Relaxed structures from a DFT study of an O vacancy near the interface of amorphous HfO2 on amorphous In3GaZn2O8

They can include metastable forms and reference structures, such as a clean host or a free molecule. Learned potentials proposed many of the starting structures, and made any amorphous part.

A periodic cell (Ga10Hf40In30O159Zn20), relaxed in r2SCAN:
259
Lattice="11 0 0 0 11 0 0 0 26.6804" pbc="T T T"
O 4.342 5.734 0.337
In 1.739 9.237 0.263
O 5.063 10.997 0.539
Ga 0.857 4.046 0.766
O 3.489 8.26 0.754
O 10.548 5.379 0.934
In 9.64 1.81 0.96
Zn 5.07 1.852 1.139
O 0.431 7.762 1.127
O 7.01 5.304 1.439
Zn 6.925 7.402 1.444
O 7.449 9.63 1.489
O 8.882 7.324 1.604
In 9.646 9.376 1.8
O 0.613 2.573 1.934
O 0.736 10.18 1.929
In 1.916 0.919 2.011
O 1.955 4.991 2.045
In 4.851 9.513 2
In 3.673 6.489 2.119
Zn 7.23 0.393 2.284
In 8.895 5.246 2.336
Ga 0.744 6.425 2.403
O 9.259 0.389 2.494
O 3.608 2.093 2.54
O 6.497 2.284 2.466
Zn 5.94 4.109 2.468
O 9.178 3.188 2.771
O 5.391 7.603 2.779
O 3.133 10.395 3.038
Zn 3.049 3.773 3.335
O 2.128 7.296 3.309
O 4.608 5.005 3.483
O 5.788 10.717 3.542
O 10.541 5.873 3.685
In 1.553 9.198 3.759
O 10.292 9.071 3.905
Zn 4.175 0.823 4.035
Zn 7.767 2.408 3.958
In 0.014 3.404 3.981
O 7.911 5.622 4.229
O 0.727 1.262 4.281
In 9.963 0.11 4.531
In 5.776 6.581 4.669
In 9.256 7.358 4.673
O 8.026 0.678 4.948
O 1.915 3.763 4.907
O 7.299 8.084 4.883
In 6.646 9.934 5.324
O 7.072 3.095 5.654
O 9.821 3.659 5.652
O 3.859 6.873 5.745
Ga 8.101 4.644 5.834
O 1.859 9.142 5.823
In 1.493 1.325 6.238
In 2.616 5.239 6.248
O 6.314 5.484 6.345
O 4.762 9.683 6.343
Ga 4.208 0.513 6.441
O 10.688 0.081 6.538
O 9.883 7.985 6.545
Ga 3.409 8.436 6.601
Zn 5.513 3.607 6.862
In 7.597 1.434 6.957
Zn 0.312 9.199 6.985
O 7.476 10.361 7.205
O 5.497 1.56 7.287
O 8.803 5.366 7.413
O 0.991 5.566 7.446
O 3.812 4.177 7.513
O 2.79 0.413 7.64
In 10.529 4.025 7.689
Ga 9.101 7.116 7.922
O 0.83 2.331 7.958
O 9.049 2.334 8.089
Zn 6.413 6.06 8.143
O 2.961 8.12 8.417
In 10.288 0.586 8.582
O 7.506 7.6 8.731
O 6.345 4.06 8.773
O 0.549 9.782 8.87
Zn 1.362 6.694 8.988
In 7.01 9.718 9.095
Zn 5.323 1.278 9.259
O 10.358 7.047 9.265
In 2.684 10.046 9.346
Zn 2.055 2.154 9.427
In 4.351 4.452 9.573
O 4.878 10.385 9.602
O 7.21 1.149 9.668
O 5.305 6.414 9.748
O 9.074 10.039 9.72
In 7.998 3.347 9.766
O 10.011 4.268 9.803
O 3.976 2.45 9.882
O 2.662 5.639 10.164
Ga 10.53 8.8 10.274
O 10.398 1.25 10.524
In 3.689 7.411 10.592
O 2.268 0.556 10.677
O 1.26 7.857 10.741
Ga 9.763 5.939 10.788
In 6.96 7.089 11.048
O 6.571 9.118 11.121
In 8.493 0.579 11.239
O 1.622 3.034 11.197
O 7.966 5.284 11.162
O 9.13 7.69 11.329
O 3.442 9.173 11.588
Ga 5.076 10.139 11.585
In 10.578 3.071 11.651
Zn 0.749 0.404 11.834
O 8.451 2.703 11.77
In 3.567 1.958 11.937
O 4.039 4.103 12.065
In 2.03 4.878 12.071
O 10.839 9.693 12.053
O 5.412 0.898 12.235
O 10.845 5.264 12.169
O 5.244 6.834 12.458
In 1.384 8.354 12.784
Zn 8.07 4.265 12.912
O 8.047 10.683 13.019
In 9.134 8.806 13.112
O 10.792 1.508 13.156
Ga 4.968 5.171 13.21
O 2.254 6.491 13.435
O 2.583 0.996 13.536
O 5.173 9.858 13.657
O 6.389 4.167 13.752
O 1.205 3.911 13.928
O 10.686 7.575 13.915
O 7.67 7.675 14.002
Zn 5.805 8.03 13.952
Hf 6.35 0.416 14.207
O 9.254 4.639 14.39
Hf 0.066 5.658 14.382
Zn 3.361 10.387 14.352
Zn 9.778 0.723 14.702
Hf 1.176 2.051 14.682
O 2.25 8.782 14.705
O 4.322 5.323 14.969
O 5.21 1.95 15.06
O 8.071 0.425 15.389
Hf 3.109 6.972 15.383
O 0.477 10.946 15.379
Zn 8.299 6.732 15.518
O 10.426 2.429 15.677
Hf 5.829 3.921 15.726
O 4.882 7.981 15.669
O 1.515 5.843 15.946
O 2.464 2.41 16.214
O 5.833 10.774 16.163
O 7.502 2.82 16.34
O 10.021 5.991 16.253
O 3.103 10.761 16.3
Hf 9.267 3.905 16.4
O 6.972 5.461 16.356
Hf 1.362 9.75 16.665
Hf 4.344 1.247 16.829
O 7.644 7.957 17.024
Hf 5.806 8.941 17.186
Hf 7.791 0.939 17.312
O 4.693 3.421 17.319
O 2.503 7.84 17.317
O 10.803 8.31 17.384
O 0.112 4.113 17.61
Hf 0.634 6.44 17.698
O 9.483 10.696 17.654
Hf 1.993 3.331 17.906
O 8.621 4.652 18.206
O 5.944 1.29 18.304
O 9.217 2.073 18.28
Hf 7.081 6.028 18.328
Hf 9.033 8.822 18.324
O 5.306 7.391 18.417
O 4.493 9.899 18.53
O 7.223 10.04 18.512
O 1.289 10.679 18.477
O 3.36 1.913 18.67
O 2.183 5.17 18.753
O 0.883 2.139 19.125
Hf 10.477 0.563 19.238
O 5.981 4.831 19.341
Hf 5.24 3.015 19.429
Hf 10.032 3.673 19.436
Hf 3.596 8.145 19.353
O 10.671 5.865 19.523
O 8.346 7.194 19.481
O 1.471 7.707 19.744
O 10.007 9.488 19.998
Hf 5.906 10.703 20.033
Hf 2.502 0.673 20.074
O 6.817 2.438 20.509
O 4.514 1.033 20.722
O 9.82 1.937 20.726
O 8.702 4.503 20.738
Hf 1.523 5.77 20.659
O 3.622 6.593 20.672
O 2.72 9.701 20.727
O 5.098 9.044 20.92
O 0.643 0.182 21.009
O 4.291 3.69 21.14
O 0.477 3.987 21.054
Hf 9.291 6.346 21.139
Hf 0.705 9.072 21.19
O 7.338 10.658 21.39
O 2.303 1.921 21.714
O 0.099 6.972 21.897
Hf 7.49 3.468 22.001
Hf 0.321 2.14 22.085
O 8.025 7.605 22.097
Hf 4.403 5.486 22.213
O 6.416 5.191 22.399
O 2.267 5.621 22.55
Hf 4.152 2.137 22.646
Hf 3.915 9.126 22.584
Hf 8.211 9.52 22.666
O 1.969 8.554 22.821
O 10.227 9.394 22.797
O 4.206 0.02 23.123
O 8.867 5.36 23.097
O 6.194 2.342 23.267
O 8.9 2.603 23.292
O 4.81 7.362 23.291
O 4.046 4.042 23.629
O 0.618 0.658 23.735
O 0.438 3.235 23.831
Hf 7.27 6.574 23.815
Hf 1.36 6.859 23.83
O 7.293 8.635 24.278
O 8.625 10.907 24.26
O 3.218 1.823 24.564
Hf 9.729 4.194 24.554
Hf 7.534 1.69 24.69
Hf 10.519 10.235 24.69
O 6.144 0.171 24.943
O 10.945 5.894 24.915
O 3.741 9.193 24.88
O 5.768 5.776 25.016
O 2.812 6.298 25.063
O 0.596 8.49 25.245
Hf 4.139 0.111 25.274
Hf 1.184 1.88 25.278
O 8.053 3.491 25.514
O 8.421 6.246 25.512
Hf 3.875 4.301 25.6
Hf 4.497 7.374 25.601
Hf 7.3 9.871 26.088
O 10.86 0.545 26.211
O 10.612 3.109 26.221
O 9.308 9.129 26.227
O 2.187 3.496 26.297
Zn 6.765 4.667 26.324
O 5.284 3.131 26.396
Hf 10.05 7.099 26.358
O 2.402 0.307 26.538
O 6.058 8.274 26.567
O 7.95 0.935 26.651

A periodic cell (Ga10Hf40In30O159Zn20), relaxed in r2SCAN:
259
Lattice="11 0 0 0 11 0 0 0 26.6804" pbc="T T T"
O 4.345 5.756 0.336
In 1.732 9.247 0.257
O 5.065 0.014 0.53
O 3.487 8.28 0.745
Ga 0.851 4.064 0.763
O 10.535 5.391 0.928
In 9.636 1.826 0.962
Zn 5.074 1.863 1.148
O 0.422 7.779 1.125
O 7.018 5.316 1.431
Zn 6.915 7.406 1.438
O 7.43 9.659 1.491
O 8.869 7.34 1.589
In 9.624 9.391 1.793
O 0.615 2.586 1.933
O 0.715 10.209 1.906
In 1.921 0.939 1.983
O 1.956 5.027 2.01
In 4.851 9.534 1.995
In 3.667 6.516 2.119
Zn 7.221 0.412 2.312
In 8.895 5.259 2.345
Ga 0.738 6.441 2.402
O 9.247 0.405 2.49
O 3.609 2.108 2.543
O 6.508 2.304 2.462
Zn 5.94 4.125 2.456
O 9.185 3.201 2.776
O 5.389 7.624 2.769
O 3.12 10.413 3.008
Zn 3.05 3.803 3.304
O 2.116 7.326 3.3
O 4.615 5.027 3.466
O 5.761 10.744 3.547
O 10.525 5.91 3.678
In 1.517 9.229 3.712
O 10.263 9.086 3.89
Zn 7.765 2.447 3.968
In 0.021 3.39 4
Zn 4.131 0.823 4.053
O 7.898 5.626 4.239
O 0.713 1.264 4.307
In 9.935 0.121 4.525
In 5.769 6.595 4.665
In 9.242 7.372 4.67
O 1.905 3.864 4.839
O 8 0.7 4.941
O 7.29 8.105 4.862
In 6.627 9.948 5.315
O 9.807 3.664 5.649
O 7.058 3.119 5.668
O 3.829 6.907 5.676
O 1.829 9.276 5.766
Ga 8.096 4.662 5.856
In 2.598 5.274 6.227
In 1.482 1.137 6.266
O 4.745 9.695 6.317
O 6.313 5.529 6.364
O 10.625 0.027 6.532
Ga 4.179 0.512 6.481
Ga 3.36 8.473 6.524
O 9.886 7.938 6.555
Zn 5.506 3.632 6.865
In 7.577 1.438 6.957
Zn 0.31 9.158 6.992
O 7.453 10.363 7.2
O 5.479 1.575 7.282
O 3.809 4.225 7.496
O 8.808 5.323 7.451
O 1 5.535 7.476
O 2.804 0.363 7.737
In 10.556 3.987 7.681
O 0.818 2.255 7.939
Ga 9.12 7.066 7.942
O 9.04 2.326 8.083
Zn 6.336 6.088 8.172
O 2.836 8.105 8.263
In 10.257 0.566 8.572
O 7.513 7.571 8.745
O 6.314 4.09 8.783
O 0.511 9.783 8.86
Zn 1.453 6.734 8.975
In 6.99 9.688 9.081
Zn 5.301 1.253 9.247
O 10.393 7.03 9.28
Zn 2.089 2.02 9.374
In 2.675 9.859 9.442
In 4.304 4.465 9.557
O 4.909 10.354 9.607
O 7.193 1.174 9.655
In 7.979 3.352 9.745
O 9.038 10.022 9.719
O 10.018 4.241 9.8
O 5.255 6.442 9.819
O 3.97 2.446 9.869
O 2.638 5.643 10.224
Ga 10.519 8.8 10.257
O 10.378 1.204 10.522
O 2.289 0.478 10.681
O 1.319 7.984 10.707
Ga 9.782 5.913 10.778
In 6.993 7.078 11.006
In 3.725 7.223 11.075
In 8.453 0.563 11.223
O 1.623 2.968 11.185
O 7.982 5.266 11.16
O 6.626 9.112 11.155
O 9.15 7.667 11.332
In 10.568 3.033 11.596
O 3.505 9.171 11.624
Ga 5.123 10.132 11.576
Zn 0.748 0.395 11.816
O 8.443 2.687 11.753
In 3.569 1.921 11.913
O 4.043 4.077 12.079
In 2.014 4.796 12.101
O 10.813 9.694 12.066
O 5.429 0.889 12.242
O 10.848 5.236 12.176
O 5.367 6.779 12.529
In 1.356 8.36 12.781
Zn 8.037 4.224 12.896
O 8.067 10.703 13.038
O 10.814 1.514 13.147
In 9.134 8.804 13.1
O 2.567 6.588 13.198
Ga 4.965 5.115 13.252
O 2.601 0.995 13.544
O 5.206 9.854 13.683
O 6.384 4.114 13.79
O 10.713 7.515 13.872
O 1.224 3.934 13.956
Zn 5.862 8.043 13.987
O 7.718 7.702 14.061
Hf 6.36 0.422 14.22
Zn 3.374 10.375 14.329
O 9.196 4.597 14.404
Hf 10.975 5.601 14.376
Zn 9.777 0.723 14.669
Hf 1.183 2.036 14.681
O 2.24 8.776 14.682
O 4.309 5.301 14.996
O 5.199 1.935 15.091
Hf 3.134 6.994 15.348
O 8.081 0.441 15.398
O 0.482 10.947 15.376
Zn 8.284 6.718 15.562
O 10.432 2.431 15.66
O 4.897 7.976 15.679
Hf 5.814 3.905 15.764
O 1.486 5.917 15.839
O 2.461 2.382 16.223
O 5.859 10.771 16.186
O 9.998 5.96 16.253
O 3.117 10.729 16.286
O 7.482 2.812 16.374
Hf 9.256 3.87 16.425
O 6.944 5.46 16.38
Hf 1.366 9.745 16.665
Hf 4.343 1.213 16.849
O 7.646 7.951 17.046
Hf 5.816 8.941 17.203
Hf 7.792 0.925 17.321
O 4.656 3.415 17.344
O 2.508 7.832 17.293
O 10.805 8.297 17.375
O 0.141 4.119 17.591
Hf 0.651 6.427 17.661
O 9.485 10.692 17.662
Hf 2.024 3.324 17.909
O 9.243 2.087 18.25
O 8.628 4.655 18.214
O 5.947 1.284 18.32
Hf 7.08 6.027 18.348
Hf 9.046 8.815 18.335
O 5.312 7.395 18.433
O 4.495 9.909 18.529
O 7.23 10.034 18.527
O 1.295 10.678 18.473
O 3.364 1.888 18.678
O 2.192 5.188 18.723
O 0.896 2.145 19.124
Hf 10.49 0.571 19.231
O 5.982 4.823 19.349
Hf 5.241 3.006 19.444
Hf 10.054 3.684 19.431
Hf 3.603 8.153 19.365
O 10.685 5.876 19.507
O 8.351 7.194 19.491
O 1.489 7.723 19.743
O 10.017 9.489 20.001
Hf 5.911 10.709 20.042
Hf 2.506 0.676 20.091
O 6.829 2.443 20.511
Hf 1.534 5.782 20.644
O 4.522 1.044 20.732
O 9.829 1.947 20.709
O 8.72 4.505 20.736
O 3.63 6.59 20.665
O 2.726 9.71 20.736
O 5.096 9.048 20.919
O 0.642 0.189 21.008
O 0.491 3.997 21.044
O 4.288 3.695 21.144
Hf 9.302 6.35 21.14
Hf 0.71 9.077 21.194
O 7.343 10.666 21.394
O 2.303 1.928 21.721
O 0.109 6.981 21.887
Hf 7.497 3.482 22
Hf 0.319 2.15 22.085
O 8.036 7.611 22.096
Hf 4.404 5.494 22.22
O 6.418 5.201 22.393
O 2.267 5.632 22.542
Hf 3.917 9.136 22.593
Hf 4.156 2.15 22.655
Hf 8.218 9.525 22.665
O 1.973 8.562 22.825
O 10.234 9.399 22.798
O 4.207 0.033 23.122
O 8.868 5.366 23.09
O 6.198 2.356 23.262
O 8.911 2.611 23.281
O 4.813 7.37 23.287
O 4.047 4.053 23.635
O 0.616 0.672 23.729
O 0.441 3.251 23.826
Hf 7.27 6.585 23.812
Hf 1.361 6.865 23.829
O 8.63 10.917 24.25
O 7.292 8.647 24.272
O 3.219 1.833 24.564
Hf 9.73 4.208 24.552
Hf 7.543 1.697 24.68
Hf 10.52 10.248 24.69
O 6.146 0.186 24.934
O 10.945 5.905 24.914
O 3.747 9.204 24.873
O 5.768 5.788 25.012
O 2.814 6.309 25.058
O 0.593 8.501 25.241
Hf 4.14 0.124 25.273
Hf 1.183 1.895 25.273
O 8.048 3.504 25.497
O 8.421 6.255 25.5
Hf 3.873 4.318 25.608
Hf 4.5 7.387 25.601
Hf 7.296 9.891 26.088
O 10.859 0.563 26.204
O 10.609 3.123 26.217
O 9.302 9.146 26.224
O 2.183 3.506 26.295
Zn 6.766 4.676 26.319
O 5.277 3.151 26.409
Hf 10.044 7.111 26.359
O 2.4 0.317 26.528
O 7.957 0.952 26.634
O 6.06 8.289 26.56

A periodic cell (Ga10Hf40In30O159Zn20, charge +1, net moment 1 μB), relaxed in r2SCAN:
259
Lattice="11 0 0 0 11 0 0 0 26.6804" pbc="T T T"
O 4.35 5.778 0.334
In 1.728 9.267 0.253
O 5.051 0.041 0.54
Ga 0.846 4.089 0.749
O 3.486 8.302 0.741
O 10.522 5.405 0.913
In 9.635 1.847 0.954
Zn 5.057 1.894 1.141
O 0.423 7.79 1.118
O 7.02 5.331 1.425
Zn 6.91 7.413 1.435
O 7.407 9.681 1.493
O 8.863 7.362 1.586
In 9.615 9.408 1.789
O 0.613 2.616 1.922
O 0.715 10.215 1.902
In 1.894 0.954 2.028
O 1.956 5.059 1.983
In 4.854 9.549 1.989
In 3.665 6.543 2.114
Zn 7.223 0.451 2.271
In 8.897 5.271 2.34
Ga 0.735 6.459 2.4
O 9.248 0.42 2.474
O 6.487 2.319 2.464
Zn 5.945 4.148 2.46
O 3.6 2.13 2.553
O 9.178 3.21 2.757
O 5.387 7.649 2.767
O 3.122 10.422 3.039
Zn 3.045 3.844 3.266
O 2.113 7.339 3.304
O 4.615 5.053 3.458
O 5.757 10.785 3.554
O 10.513 5.938 3.665
In 1.501 9.236 3.702
O 10.252 9.102 3.888
Zn 4.183 0.834 3.989
Zn 7.771 2.456 3.954
In 0.027 3.372 3.984
O 7.889 5.655 4.232
O 0.747 1.238 4.257
In 9.94 0.146 4.512
In 9.212 7.397 4.638
In 5.763 6.617 4.666
O 1.902 3.884 4.794
O 8.01 0.719 4.932
O 7.266 8.139 4.869
In 6.609 9.995 5.298
O 7.067 3.15 5.637
O 9.81 3.692 5.614
O 3.805 6.899 5.658
Ga 8.095 4.678 5.842
O 1.81 9.307 5.763
In 1.622 1.006 6.21
In 2.585 5.262 6.189
O 4.707 9.662 6.296
O 6.303 5.529 6.35
O 10.66 0.012 6.498
O 9.867 7.882 6.546
Ga 3.311 8.447 6.501
Zn 5.461 3.577 6.798
O 5.423 1.525 6.904
In 7.54 1.473 6.937
Zn 0.255 9.137 6.946
O 7.442 10.388 7.175
O 0.982 5.511 7.44
Ga 4.527 0.074 7.502
O 3.796 4.219 7.467
O 8.788 5.251 7.489
In 10.588 3.928 7.627
O 2.737 0.25 7.851
O 0.854 2.192 7.872
Ga 9.138 6.989 7.933
O 9.065 2.32 8.026
Zn 6.33 6.03 8.159
O 2.799 8.072 8.25
In 10.282 0.587 8.513
O 7.532 7.513 8.745
O 6.298 4.02 8.756
O 0.416 9.733 8.834
Zn 1.439 6.686 8.931
In 7.061 9.622 9.027
O 5.04 10.449 9.193
Zn 2.119 1.9 9.298
O 10.4 7.006 9.293
In 4.28 4.424 9.508
In 2.477 9.723 9.535
O 7.314 1.233 9.629
In 8.03 3.385 9.689
O 9.016 10.021 9.741
O 3.966 2.397 9.844
O 10.058 4.222 9.784
O 5.257 6.377 9.813
Zn 5.49 1.312 9.889
O 2.614 5.63 10.197
Ga 10.449 8.781 10.248
O 10.412 1.19 10.487
O 2.258 0.429 10.702
O 1.316 8.046 10.707
Ga 9.783 5.888 10.768
In 6.985 7.043 10.975
O 7.992 5.24 11.136
In 3.739 7.162 11.074
O 6.548 9.083 11.056
In 8.519 0.567 11.227
O 1.629 2.956 11.161
O 9.117 7.651 11.332
O 3.58 9.156 11.442
In 10.582 3.016 11.577
O 8.468 2.682 11.736
Ga 5.152 10.039 11.738
Zn 0.714 0.368 11.828
In 3.449 1.925 11.911
O 5.358 0.87 12.006
O 4.031 4.066 12.061
In 2.003 4.792 12.081
O 10.756 9.681 12.073
O 10.851 5.237 12.169
O 5.383 6.776 12.527
In 1.293 8.325 12.791
Zn 8.039 4.196 12.884
O 7.972 10.683 12.994
O 2.585 6.597 13.138
In 9.097 8.798 13.102
O 10.802 1.492 13.151
Ga 4.961 5.098 13.235
O 2.597 0.987 13.566
O 5.197 9.876 13.675
O 6.379 4.095 13.768
O 1.219 3.919 13.935
O 10.673 7.491 13.872
Zn 5.845 8.01 14.019
O 7.7 7.717 14.089
Hf 6.4 0.427 14.289
O 9.189 4.566 14.399
Hf 10.954 5.573 14.37
Zn 3.343 10.384 14.376
O 2.244 8.767 14.633
Zn 9.81 0.705 14.719
Hf 1.179 2.036 14.694
O 4.315 5.312 14.979
O 5.198 1.921 15.059
Hf 3.12 6.996 15.34
O 8.107 0.389 15.408
O 0.505 10.934 15.386
Zn 8.291 6.727 15.579
O 10.434 2.417 15.672
O 4.876 7.997 15.68
Hf 5.82 3.909 15.753
O 1.476 5.907 15.807
O 2.466 2.383 16.221
O 9.99 5.948 16.244
O 5.865 10.766 16.172
O 7.481 2.781 16.34
O 3.12 10.719 16.31
Hf 9.244 3.861 16.431
O 6.951 5.449 16.373
Hf 1.361 9.733 16.709
Hf 4.34 1.222 16.854
O 7.641 7.946 17.056
O 2.476 7.832 17.249
Hf 5.812 8.933 17.222
Hf 7.802 0.922 17.345
O 4.674 3.399 17.324
O 10.794 8.291 17.379
O 0.136 4.117 17.583
Hf 0.649 6.418 17.649
O 9.492 10.694 17.673
Hf 2.015 3.324 17.911
O 8.623 4.652 18.207
O 5.949 1.281 18.314
O 9.232 2.092 18.252
Hf 9.044 8.815 18.35
Hf 7.082 6.025 18.351
O 5.307 7.392 18.432
O 4.503 9.91 18.528
O 7.23 10.039 18.522
O 1.291 10.676 18.488
O 3.364 1.89 18.673
O 2.19 5.19 18.706
O 0.892 2.146 19.121
Hf 10.486 0.575 19.251
O 5.974 4.824 19.336
Hf 10.056 3.694 19.438
Hf 3.624 8.164 19.413
Hf 5.243 3.008 19.452
O 10.688 5.888 19.494
O 8.345 7.194 19.494
O 1.514 7.737 19.745
O 10.017 9.492 20.006
Hf 5.904 10.714 20.047
Hf 2.504 0.691 20.106
O 6.833 2.448 20.505
Hf 1.538 5.791 20.642
O 4.521 1.05 20.73
O 9.828 1.961 20.711
O 8.713 4.517 20.724
O 3.639 6.574 20.66
O 2.727 9.73 20.75
O 5.083 9.043 20.914
O 0.638 0.198 21.015
O 0.49 4.009 21.035
O 4.295 3.7 21.147
Hf 9.304 6.358 21.149
Hf 0.713 9.085 21.203
O 7.34 10.664 21.386
O 2.301 1.942 21.723
O 0.115 6.992 21.876
Hf 7.501 3.49 22
Hf 0.315 2.161 22.099
O 8.04 7.62 22.095
Hf 4.407 5.501 22.234
O 6.421 5.209 22.391
O 2.265 5.644 22.539
Hf 3.912 9.152 22.615
Hf 4.157 2.161 22.665
Hf 8.22 9.534 22.668
O 1.973 8.574 22.83
O 10.235 9.408 22.798
O 4.213 0.049 23.125
O 8.871 5.373 23.08
O 6.2 2.365 23.257
O 8.915 2.621 23.277
O 4.809 7.384 23.284
O 4.045 4.061 23.639
O 0.613 0.687 23.73
O 0.445 3.267 23.824
Hf 7.272 6.595 23.812
Hf 1.361 6.874 23.833
O 8.626 10.928 24.248
O 7.289 8.657 24.268
O 3.217 1.842 24.564
Hf 9.731 4.22 24.552
Hf 7.54 1.708 24.681
Hf 10.517 10.261 24.693
O 6.141 0.199 24.941
O 10.944 5.917 24.91
O 3.745 9.22 24.871
O 5.766 5.802 25.006
O 2.815 6.321 25.056
O 0.589 8.513 25.238
Hf 4.134 0.14 25.283
Hf 1.185 1.903 25.281
O 8.046 3.516 25.491
O 8.422 6.264 25.492
Hf 3.869 4.339 25.611
Hf 4.501 7.402 25.602
Hf 7.295 9.901 26.085
O 10.854 0.573 26.204
O 10.609 3.134 26.208
O 9.297 9.163 26.224
O 2.181 3.522 26.289
Zn 6.766 4.689 26.315
O 5.276 3.169 26.403
Hf 10.042 7.125 26.358
O 2.395 0.338 26.535
O 7.949 0.966 26.637
O 6.059 8.303 26.557
